Relaxed structures from a DFT study of Te on S's site in free-standing monolayer 1T-SnS2

They can include metastable forms and reference structures, such as a clean host or a free molecule. Learned potentials proposed many of the starting structures, and made any amorphous part.

A slab (S71Sn36Te, charge +2, net moment 2 μB), relaxed in HSE06:
108
Lattice="21.9573 0 0 -10.9787 19.0156 0 0 0 19" pbc="T T F"
S 3.744 4.275 7.607
S 18.199 4.283 7.614
S 10.978 16.798 7.62
S 1.803 1.069 7.668
S 5.477 1.06 7.739
S 16.475 1.063 7.746
S 20.156 1.076 7.675
S -0.005 4.186 7.677
S 7.347 4.234 7.723
S 14.607 4.235 7.738
S 1.825 7.384 7.742
S 5.507 7.417 7.728
S 16.444 7.419 7.747
S 9.141 13.704 7.742
S 12.815 13.7 7.746
S 7.328 16.907 7.749
S 9.145 1.054 7.771
S 12.809 1.055 7.776
S 10.979 4.227 7.758
S -1.836 7.387 7.751
S 9.157 7.402 7.75
S 12.8 7.402 7.76
S -3.663 10.563 7.793
S -0.005 10.558 7.787
S 3.655 10.564 7.777
S 7.319 10.565 7.764
S 10.979 10.555 7.762
S 14.636 10.564 7.779
S -5.493 13.732 7.792
S -1.834 13.731 7.8
S 1.826 13.733 7.794
S 5.488 13.735 7.781
S -7.332 16.902 7.751
S -3.669 16.901 7.784
S -0.003 16.9 7.791
S 3.663 16.904 7.782
Sn 1.96 3.242 8.939
Sn 19.982 3.251 8.934
Sn 10.979 18.868 8.94
Sn 5.544 3.183 9.144
Sn 9.162 3.171 9.208
Sn 12.792 3.171 9.216
Sn 16.41 3.182 9.161
Sn 10.976 6.341 9.213
Sn -0.004 6.359 9.183
Sn 3.694 6.378 9.15
Sn 7.337 6.35 9.186
Sn 14.615 6.35 9.204
Sn 18.257 6.38 9.167
Sn -1.833 9.52 9.236
Sn 1.828 9.52 9.226
Sn 5.495 9.519 9.214
Sn 9.149 9.506 9.216
Sn 12.803 9.505 9.226
Sn 16.457 9.519 9.235
Sn 3.653 12.679 9.238
Sn 7.311 12.664 9.221
Sn 10.976 12.652 9.206
Sn 14.641 12.662 9.234
Sn -5.481 15.838 9.235
Sn -1.828 15.843 9.248
Sn 1.824 15.843 9.246
Sn 5.476 15.839 9.229
Sn 9.132 15.793 9.162
Sn 12.821 15.789 9.162
Sn -7.303 19.004 9.179
Sn -3.649 19.009 9.221
Sn -0.002 19.011 9.232
Sn 3.646 19.009 9.225
Sn 7.299 19.006 9.184
Sn -3.658 12.678 9.251
Sn -0.002 12.681 9.25
S 3.559 2.143 10.563
S 7.287 2.121 10.65
S 18.399 2.144 10.565
S -1.807 5.176 10.565
S 1.806 5.179 10.561
S 5.46 5.264 10.605
S 16.492 5.264 10.622
S 10.976 14.822 10.624
S -9.226 18.034 10.571
S 9.224 18.032 10.568
S 10.974 2.114 10.675
S 14.663 2.118 10.66
S 9.134 5.279 10.655
S 12.812 5.279 10.664
S -3.651 8.422 10.673
S 0 8.415 10.668
S 3.649 8.421 10.655
S 7.309 8.44 10.659
S 10.972 8.448 10.671
S 14.639 8.441 10.676
S -5.493 11.62 10.698
S -1.829 11.611 10.7
S 1.829 11.61 10.692
S 5.488 11.617 10.681
S 9.148 11.627 10.669
S 12.8 11.628 10.676
S -7.342 14.815 10.67
S -3.668 14.797 10.699
S -0.001 14.791 10.702
S 3.665 14.794 10.692
S 7.336 14.812 10.664
S -5.521 17.98 10.664
S -1.84 17.966 10.688
S 1.834 17.964 10.689
S 5.516 17.977 10.666
Te 0.068 2.032 11.393

A slab (S71Sn36Te, charge +1, net moment 1 μB), relaxed in HSE06:
108
Lattice="21.9573 0 0 -10.9787 19.0156 0 0 0 19" pbc="T T F"
S 3.758 4.285 7.658
S 1.766 1.038 7.82
S 5.479 1.059 7.789
S 9.154 1.058 7.814
S 12.821 1.055 7.842
S -0.052 4.182 7.827
S 7.346 4.231 7.782
S 10.987 4.225 7.815
S 14.639 4.221 7.832
S -1.831 7.391 7.799
S 1.826 7.385 7.8
S 5.506 7.418 7.787
S 9.156 7.4 7.803
S 12.808 7.393 7.809
S 16.459 7.394 7.802
S -3.656 10.565 7.794
S 0.006 10.565 7.81
S 3.663 10.567 7.824
S 7.322 10.573 7.821
S 10.976 10.565 7.81
S 14.635 10.562 7.794
S -5.486 13.733 7.791
S -1.821 13.736 7.809
S 1.839 13.739 7.832
S 5.495 13.744 7.849
S 9.144 13.736 7.834
S 12.803 13.725 7.799
S -7.324 16.902 7.791
S -3.655 16.905 7.802
S 0.011 16.905 7.827
S 10.964 16.905 7.849
S 16.492 1.056 7.888
S 18.294 4.213 7.855
S 3.675 16.91 7.859
S 7.331 16.924 7.89
S 20.151 1.073 7.958
Sn 1.974 3.253 8.978
Sn 5.538 3.171 9.209
Sn 7.335 6.348 9.241
Sn 3.686 6.38 9.215
Sn -5.493 9.519 9.245
Sn -7.311 12.669 9.243
Sn -3.656 12.679 9.247
Sn -5.481 15.838 9.243
Sn -7.308 18.994 9.243
Sn 14.634 -0.001 9.315
Sn 9.163 3.17 9.259
Sn 12.802 3.171 9.282
Sn 16.436 3.18 9.308
Sn 10.981 6.342 9.263
Sn 14.628 6.346 9.269
Sn -0.014 6.358 9.253
Sn 18.273 6.368 9.259
Sn -1.833 9.519 9.251
Sn 1.828 9.522 9.263
Sn 5.498 9.52 9.267
Sn 9.153 9.509 9.265
Sn 12.809 9.508 9.256
Sn 0.002 12.683 9.269
Sn 3.659 12.682 9.287
Sn 7.318 12.671 9.288
Sn 10.98 12.665 9.269
Sn -1.824 15.845 9.264
Sn 1.831 15.847 9.292
Sn 5.487 15.843 9.319
Sn 9.142 15.814 9.308
Sn 12.823 15.81 9.253
Sn 10.985 18.942 9.345
Sn -3.648 19.007 9.251
Sn 0.004 19.013 9.278
Sn 20.066 3.211 9.355
Sn 7.31 19.011 9.373
S 3.581 2.151 10.617
S 1.824 5.191 10.624
S 7.3 2.114 10.698
S 10.966 2.114 10.727
S -1.851 5.348 10.73
S 5.466 5.267 10.661
S 9.137 5.281 10.706
S 12.801 5.288 10.723
S 16.462 5.301 10.729
S 0.007 8.446 10.707
S 3.652 8.432 10.707
S 7.314 8.44 10.709
S -3.663 8.472 10.703
S 10.979 8.451 10.712
S 14.641 8.46 10.706
S -5.486 11.624 10.697
S -1.83 11.62 10.707
S 1.827 11.616 10.726
S 5.485 11.61 10.735
S 9.153 11.612 10.726
S 12.818 11.62 10.706
S -7.303 14.779 10.697
S -3.661 14.792 10.703
S -0.005 14.789 10.727
S 10.995 14.778 10.727
S -9.102 17.91 10.72
S -5.49 17.968 10.697
S -1.836 17.96 10.717
S 1.82 17.959 10.747
S 14.62 2.121 10.757
S 18.264 2.126 10.813
S 3.654 14.784 10.751
S 7.319 14.773 10.761
S 9.148 17.929 10.811
S 5.477 17.953 10.788
Te -0.082 2.065 11.342

A slab (S71Sn36Te, charge +1, net moment 1 μB), relaxed in HSE06:
108
Lattice="21.9573 0 0 -10.9787 19.0156 0 0 0 19" pbc="T T F"
S 0.112 4.28 7.531
S 18.206 4.242 7.573
S 3.816 4.275 7.599
S 14.501 4.267 7.62
S -1.83 7.454 7.596
S 1.863 7.422 7.667
S 5.521 7.413 7.728
S 12.782 7.41 7.729
S 16.439 7.412 7.668
S -3.666 10.614 7.704
S 0.01 10.614 7.709
S 14.628 10.58 7.743
S 5.465 1.047 7.832
S 12.847 1.043 7.849
S 9.155 1.054 7.84
S 7.35 4.215 7.778
S 10.959 4.212 7.784
S 9.151 7.391 7.76
S 3.673 10.584 7.751
S 7.321 10.559 7.773
S 10.977 10.559 7.77
S 5.485 13.738 7.82
S 9.148 13.697 7.801
S 12.812 13.733 7.808
S -5.498 13.772 7.792
S -1.826 13.777 7.784
S 1.845 13.775 7.803
S -3.666 16.922 7.834
S 0.016 16.923 7.843
S 20.129 0.811 7.864
S 1.699 1.037 7.919
S -7.343 16.931 7.863
S 3.69 16.936 7.884
S 7.305 16.89 7.91
S 10.99 16.888 7.904
S 16.618 1.043 7.97
Sn -1.816 3.228 8.926
Sn 1.997 3.297 8.884
Sn 16.302 3.295 8.94
Sn -3.649 6.385 9.049
Sn -0.012 6.382 9.043
Sn 3.681 6.383 9.136
Sn 14.619 6.381 9.143
Sn -1.829 9.538 9.117
Sn 5.533 3.172 9.223
Sn 12.77 3.17 9.239
Sn 7.329 6.343 9.211
Sn 10.973 6.342 9.213
Sn -5.484 9.533 9.151
Sn 1.828 9.531 9.156
Sn 5.488 9.507 9.21
Sn 9.15 9.496 9.226
Sn 12.812 9.507 9.205
Sn -7.312 12.674 9.23
Sn -3.658 12.697 9.21
Sn 0.002 12.696 9.215
Sn 3.657 12.675 9.242
Sn 3.643 0.003 9.323
Sn 7.32 -0.001 9.289
Sn 10.987 -0.001 9.298
Sn 9.152 3.172 9.265
Sn 7.304 12.635 9.255
Sn 10.993 12.637 9.252
Sn 9.143 15.727 9.29
Sn 5.495 15.813 9.331
Sn 12.808 15.808 9.312
Sn -5.492 15.856 9.282
Sn -1.827 15.856 9.277
Sn 1.838 15.857 9.297
Sn 14.665 0.003 9.356
Sn 7.421 18.902 9.483
Sn 10.905 18.9 9.461
S 1.789 5.209 10.493
S 16.506 5.227 10.515
S -1.841 5.372 10.478
S 3.564 2.202 10.619
S 5.456 5.293 10.629
S 12.841 5.298 10.637
S -3.657 8.447 10.554
S -0.005 8.437 10.555
S 3.633 8.426 10.629
S 14.668 8.432 10.625
S -1.829 11.603 10.632
S 7.305 2.13 10.721
S 10.988 2.13 10.729
S 14.719 2.206 10.65
S 9.15 5.293 10.685
S 7.309 8.434 10.666
S 10.992 8.437 10.664
S -5.478 11.608 10.65
S 1.819 11.605 10.658
S 5.467 11.574 10.692
S 9.151 11.578 10.692
S 12.834 11.578 10.684
S 10.996 14.694 10.741
S -7.307 14.768 10.727
S -3.658 14.783 10.708
S -0.001 14.782 10.715
S 3.651 14.768 10.743
S -1.829 17.966 10.742
S 7.304 14.684 10.751
S -9.127 17.94 10.81
S 5.494 17.949 10.829
S -5.491 17.977 10.75
S 1.834 17.975 10.769
S 9.151 17.659 10.872
S 18.827 1.906 11.062
Te -0.728 1.927 11.469

A slab (S71Sn36Te), relaxed in HSE06:
108
Lattice="21.9573 0 0 -10.9787 19.0156 0 0 0 19" pbc="T T F"
S -3.659 10.56 7.733
S 0.001 10.557 7.741
S 3.658 10.561 7.744
S 7.318 10.563 7.747
S 10.975 10.566 7.747
S 14.634 10.563 7.736
S -5.494 13.741 7.741
S -1.831 13.738 7.733
S 1.831 13.737 7.74
S 5.47 1.056 7.814
S 9.144 1.055 7.767
S 12.811 1.054 7.77
S 16.481 1.053 7.816
S 7.311 4.22 7.781
S 10.976 4.221 7.762
S 14.641 4.219 7.778
S 18.315 4.208 7.846
S -1.822 7.374 7.789
S 1.821 7.374 7.795
S 5.484 7.385 7.769
S 9.144 7.389 7.754
S 12.807 7.389 7.751
S 16.469 7.384 7.76
S 5.49 13.74 7.754
S 9.149 13.741 7.771
S 12.803 13.743 7.765
S -7.33 16.921 7.805
S -3.666 16.91 7.762
S 0 16.907 7.752
S 3.664 16.908 7.772
S 7.324 16.918 7.812
S 1.799 1.073 7.937
S 20.153 1.07 7.935
S 0 4.186 7.93
S 3.638 4.209 7.854
S 10.976 16.926 7.851
Sn 7.321 -0.002 9.228
Sn 9.153 3.167 9.22
Sn 12.8 3.167 9.22
Sn 7.322 6.34 9.221
Sn 10.977 6.339 9.206
Sn 14.631 6.341 9.215
Sn 18.284 6.357 9.243
Sn -5.493 9.513 9.187
Sn -1.832 9.51 9.195
Sn 1.829 9.51 9.202
Sn 5.489 9.512 9.2
Sn 9.148 9.506 9.199
Sn 12.806 9.506 9.193
Sn -7.316 12.671 9.192
Sn -3.66 12.676 9.178
Sn -0.002 12.677 9.181
Sn 3.657 12.676 9.191
Sn 7.313 12.67 9.204
Sn 10.977 12.669 9.212
Sn -5.488 15.842 9.214
Sn -1.831 15.845 9.195
Sn 1.827 15.844 9.202
Sn 5.485 15.842 9.226
Sn -0.002 19.013 9.213
Sn 3.653 19.014 9.234
Sn 5.51 3.169 9.264
Sn 16.442 3.169 9.26
Sn -0.002 6.345 9.284
Sn 3.67 6.356 9.252
Sn 9.136 15.824 9.257
Sn 12.818 15.825 9.253
Sn -7.314 19.01 9.301
Sn 7.31 19.011 9.303
Sn 1.872 3.194 9.393
Sn 20.081 3.194 9.385
Sn 10.977 18.963 9.389
S 10.979 8.454 10.648
S 14.634 8.462 10.646
S -5.486 11.62 10.635
S -1.833 11.627 10.633
S 1.825 11.627 10.64
S 5.483 11.62 10.648
S 12.813 11.611 10.647
S -3.653 14.777 10.645
S -0.004 14.782 10.642
S 7.351 2.108 10.688
S 10.977 2.109 10.668
S 14.603 2.111 10.689
S 5.511 5.299 10.695
S 9.156 5.286 10.664
S 12.8 5.287 10.663
S 16.444 5.301 10.688
S -3.675 8.486 10.658
S -0.004 8.486 10.675
S 3.669 8.485 10.668
S 7.322 8.46 10.654
S 9.145 11.611 10.653
S -7.299 14.755 10.67
S 3.648 14.779 10.656
S 7.298 14.756 10.68
S 10.979 14.758 10.689
S -5.464 17.937 10.697
S -1.824 17.948 10.662
S 1.819 17.949 10.667
S 5.462 17.94 10.704
S 3.746 2.109 10.769
S 18.208 2.112 10.765
S -1.875 5.364 10.753
S 1.867 5.364 10.759
S -9.104 17.879 10.764
S 9.102 17.88 10.765
Te -0.006 2.113 11.267

A slab (S71Sn36Te, charge +2), relaxed in rev-vdW-DF2:
108
Lattice="22.0974 0 0 -11.0487 19.1369 0 0 0 19" pbc="T T F"
S 0.027 4.219 7.588
S 18.354 4.239 7.559
S 3.784 4.277 7.609
S 14.595 4.294 7.58
S 1.863 7.449 7.643
S -1.84 7.472 7.591
S 16.537 7.458 7.627
S 11.018 4.236 7.746
S 5.541 7.448 7.694
S 9.197 7.433 7.717
S 12.853 7.456 7.681
S 3.688 10.645 7.71
S 7.361 10.623 7.716
S 11.039 10.623 7.712
S 14.719 10.643 7.698
S -3.689 10.663 7.679
S 0.009 10.665 7.687
S 9.205 13.794 7.731
S 12.89 13.826 7.747
S 5.491 1.054 7.817
S 9.209 1.059 7.812
S 12.933 1.053 7.816
S 7.375 4.236 7.751
S 5.522 13.84 7.762
S -5.528 13.852 7.751
S -1.836 13.857 7.754
S 1.855 13.862 7.766
S -7.386 17.035 7.821
S -3.687 17.028 7.806
S 0.019 17.03 7.813
S 7.37 17.031 7.836
S 11.053 17.026 7.837
S 3.722 17.053 7.843
S 1.729 1.026 7.881
S 20.297 0.982 7.868
S 16.738 1.058 7.922
Sn -1.89 3.28 8.948
Sn 1.99 3.275 8.977
Sn 16.378 3.311 8.951
Sn -3.698 6.447 9.058
Sn -0.001 6.43 9.074
Sn 3.702 6.415 9.147
Sn 14.691 6.427 9.132
Sn -1.842 9.603 9.138
Sn 5.561 3.19 9.241
Sn 12.832 3.192 9.235
Sn 7.368 6.382 9.212
Sn 11.029 6.385 9.205
Sn -5.529 9.598 9.155
Sn 1.84 9.593 9.167
Sn 5.52 9.568 9.198
Sn 9.201 9.559 9.208
Sn 12.882 9.571 9.19
Sn 7.351 12.72 9.221
Sn 11.057 12.718 9.219
Sn -7.361 12.752 9.217
Sn -3.681 12.774 9.214
Sn 0.003 12.777 9.222
Sn 3.681 12.759 9.231
Sn 9.198 3.19 9.27
Sn 9.208 15.836 9.253
Sn -5.52 15.945 9.283
Sn 5.532 15.919 9.307
Sn 12.899 15.899 9.284
Sn -1.837 15.953 9.286
Sn 1.848 15.955 9.3
Sn -7.365 19.12 9.339
Sn -3.678 19.129 9.302
Sn 0.004 19.132 9.304
Sn 14.748 0 9.358
Sn 7.46 19.022 9.442
Sn 11.029 19.015 9.446
S -1.865 5.313 10.496
S 16.62 5.257 10.548
S 1.781 5.25 10.564
S -3.682 8.489 10.607
S -0.015 8.483 10.615
S 3.567 2.188 10.703
S 14.814 2.219 10.689
S 5.479 5.321 10.678
S 9.201 5.328 10.72
S 12.92 5.331 10.665
S 3.647 8.48 10.663
S 7.349 8.494 10.692
S 11.054 8.496 10.687
S 14.758 8.483 10.652
S -5.517 11.676 10.685
S -1.843 11.675 10.679
S 1.833 11.679 10.695
S 5.508 11.66 10.707
S 9.204 11.666 10.7
S 12.905 11.66 10.698
S 7.36 14.805 10.749
S 11.06 14.808 10.741
S -3.681 14.869 10.749
S 7.343 2.138 10.77
S 11.056 2.142 10.768
S -7.357 14.854 10.751
S 0.002 14.873 10.757
S 3.687 14.871 10.769
S -9.18 18.026 10.846
S -5.521 18.075 10.797
S -1.837 18.075 10.787
S 1.851 18.087 10.809
S 9.216 17.824 10.869
S 5.551 18.085 10.854
S 19.062 2.052 10.993
Te -0.582 2.002 11.441

A slab (S71Sn36Te, charge +1, net moment 1 μB), relaxed in rev-vdW-DF2:
108
Lattice="22.0974 0 0 -11.0487 19.1369 0 0 0 19" pbc="T T F"
S 3.728 4.277 7.721
S 1.805 1.045 7.81
S 5.511 1.064 7.794
S 9.207 1.065 7.804
S 12.9 1.062 7.82
S -0.03 4.233 7.796
S 11.048 4.249 7.797
S 14.727 4.246 7.801
S 18.403 4.245 7.805
S 7.376 4.254 7.781
S -1.844 7.441 7.768
S 1.837 7.434 7.782
S 5.533 7.45 7.776
S 9.205 7.439 7.787
S 12.882 7.436 7.783
S 16.559 7.441 7.769
S -3.683 10.634 7.761
S 0.005 10.635 7.778
S 3.685 10.633 7.795
S 7.363 10.632 7.792
S 11.04 10.626 7.782
S 14.723 10.626 7.764
S -5.523 13.822 7.764
S -1.834 13.828 7.779
S 1.85 13.83 7.8
S 5.527 13.83 7.814
S 9.201 13.819 7.799
S 12.882 13.81 7.771
S -7.369 17.011 7.777
S -3.68 17.017 7.785
S 0.01 17.017 7.804
S 3.697 17.02 7.828
S 7.375 17.028 7.849
S 11.038 17.008 7.815
S 16.595 1.062 7.852
S 20.278 1.071 7.896
Sn 1.915 3.235 9.134
Sn 3.698 6.407 9.246
Sn -5.53 9.579 9.248
Sn -7.36 12.747 9.249
Sn 14.729 -0.001 9.323
Sn 5.554 3.191 9.253
Sn 9.214 3.188 9.284
Sn 12.882 3.191 9.293
Sn 16.545 3.201 9.303
Sn 20.205 3.238 9.313
Sn -0.016 6.4 9.266
Sn 7.373 6.384 9.273
Sn 11.047 6.38 9.279
Sn 14.72 6.386 9.274
Sn 18.391 6.411 9.257
Sn -1.847 9.581 9.251
Sn 1.836 9.581 9.271
Sn 5.526 9.576 9.277
Sn 9.207 9.566 9.277
Sn 12.887 9.566 9.264
Sn 7.362 12.749 9.287
Sn 11.049 12.743 9.273
Sn -3.682 12.759 9.25
Sn -0.001 12.764 9.271
Sn 3.68 12.762 9.289
Sn -5.518 15.937 9.258
Sn -1.838 15.945 9.275
Sn 1.842 15.948 9.3
Sn 5.522 15.944 9.32
Sn 9.202 15.915 9.303
Sn 12.905 15.91 9.264
Sn -7.36 19.113 9.28
Sn -3.677 19.127 9.281
Sn 0.001 19.133 9.296
Sn 11.062 19.067 9.336
Sn 7.364 19.133 9.364
S 3.64 2.142 10.732
S 1.835 5.279 10.723
S 5.504 5.306 10.738
S -3.691 8.526 10.738
S -0.003 8.508 10.749
S 14.733 8.512 10.746
S -5.523 11.694 10.736
S -1.846 11.694 10.744
S 12.896 11.69 10.746
S -7.352 14.863 10.743
S -3.685 14.88 10.747
S 7.351 2.125 10.766
S 11.041 2.126 10.781
S 14.721 2.135 10.798
S 18.397 2.144 10.831
S 9.197 5.313 10.763
S 12.885 5.32 10.767
S 16.569 5.333 10.762
S -1.874 5.374 10.761
S 3.674 8.496 10.758
S 7.358 8.499 10.76
S 11.047 8.504 10.757
S 1.836 11.693 10.764
S 5.519 11.687 10.774
S 9.207 11.686 10.764
S -0.005 14.88 10.768
S 3.678 14.878 10.789
S 7.365 14.866 10.794
S 11.059 14.867 10.764
S -9.172 18.01 10.775
S 9.205 18.036 10.835
S -5.524 18.07 10.759
S -1.846 18.07 10.771
S 1.835 18.072 10.792
S 5.518 18.069 10.821
Te -0.009 2.124 11.279

A slab (S71Sn36Te), relaxed in rev-vdW-DF2:
108
Lattice="22.0974 0 0 -11.0487 19.1369 0 0 0 19" pbc="T T F"
S 9.201 1.06 7.7
S 12.9 1.06 7.706
S 7.354 4.25 7.717
S 11.05 4.25 7.691
S 14.744 4.247 7.722
S 5.515 7.437 7.721
S 9.203 7.441 7.692
S 12.896 7.439 7.693
S 16.584 7.434 7.722
S -3.676 10.627 7.704
S 0 10.623 7.717
S 3.677 10.629 7.708
S 7.363 10.635 7.698
S 11.048 10.638 7.696
S 14.734 10.633 7.694
S -5.526 13.828 7.704
S -1.841 13.821 7.695
S 1.843 13.822 7.7
S 5.526 13.83 7.714
S 9.207 13.834 7.73
S 12.887 13.833 7.725
S -3.692 17.015 7.713
S 0.002 17.01 7.696
S 3.694 17.015 7.724
S 5.5 1.062 7.764
S 16.598 1.061 7.775
S 3.657 4.241 7.811
S 18.44 4.238 7.816
S -1.828 7.423 7.768
S 1.829 7.426 7.767
S -7.378 17.031 7.769
S 7.375 17.03 7.779
S 11.047 17.038 7.821
S 1.809 1.08 7.904
S 20.286 1.079 7.911
S -0.002 4.218 7.904
Sn 7.37 0 9.205
Sn 11.049 -0.001 9.18
Sn 14.728 -0.001 9.216
Sn 5.546 3.191 9.242
Sn 9.213 3.189 9.182
Sn 12.884 3.188 9.187
Sn -3.694 6.399 9.249
Sn 3.697 6.4 9.247
Sn 7.371 6.382 9.194
Sn 11.049 6.38 9.174
Sn 14.727 6.382 9.197
Sn -5.527 9.575 9.187
Sn -1.843 9.573 9.211
Sn 1.843 9.574 9.212
Sn 5.527 9.575 9.19
Sn 9.208 9.568 9.177
Sn 12.89 9.568 9.175
Sn -7.362 12.752 9.188
Sn -3.682 12.759 9.181
Sn 0 12.76 9.184
Sn 3.681 12.759 9.188
Sn 7.362 12.753 9.196
Sn 11.048 12.751 9.201
Sn -5.521 15.944 9.209
Sn -1.84 15.947 9.18
Sn 1.841 15.947 9.186
Sn 5.521 15.944 9.222
Sn 16.55 3.191 9.251
Sn 0.002 6.389 9.3
Sn 9.196 15.927 9.258
Sn 12.9 15.926 9.252
Sn -7.358 19.134 9.3
Sn 7.359 19.133 9.311
Sn 1.884 3.217 9.388
Sn 20.211 3.216 9.397
Sn 11.05 19.086 9.398
S 7.405 2.125 10.694
S 11.047 2.126 10.666
S 14.69 2.127 10.702
S 5.555 5.333 10.711
S 9.218 5.318 10.666
S 12.879 5.319 10.668
S 16.543 5.334 10.715
S -3.702 8.542 10.7
S 0 8.544 10.725
S 3.701 8.541 10.701
S 7.375 8.512 10.669
S 11.05 8.504 10.658
S 14.724 8.514 10.668
S -5.523 11.696 10.668
S -1.843 11.708 10.675
S 1.84 11.707 10.678
S 5.522 11.694 10.675
S 9.205 11.681 10.674
S 12.894 11.682 10.67
S 7.344 14.849 10.71
S 11.05 14.847 10.721
S -7.343 14.85 10.701
S -3.672 14.878 10.673
S -0.002 14.885 10.667
S 3.669 14.877 10.682
S -5.49 18.056 10.722
S -1.831 18.069 10.671
S 1.828 18.069 10.677
S 5.491 18.056 10.734
S 3.779 2.128 10.794
S 18.318 2.128 10.803
S -1.887 5.401 10.799
S 1.89 5.4 10.796
S -9.156 17.991 10.801
S 9.16 17.991 10.807
Te 0.004 2.131 11.309
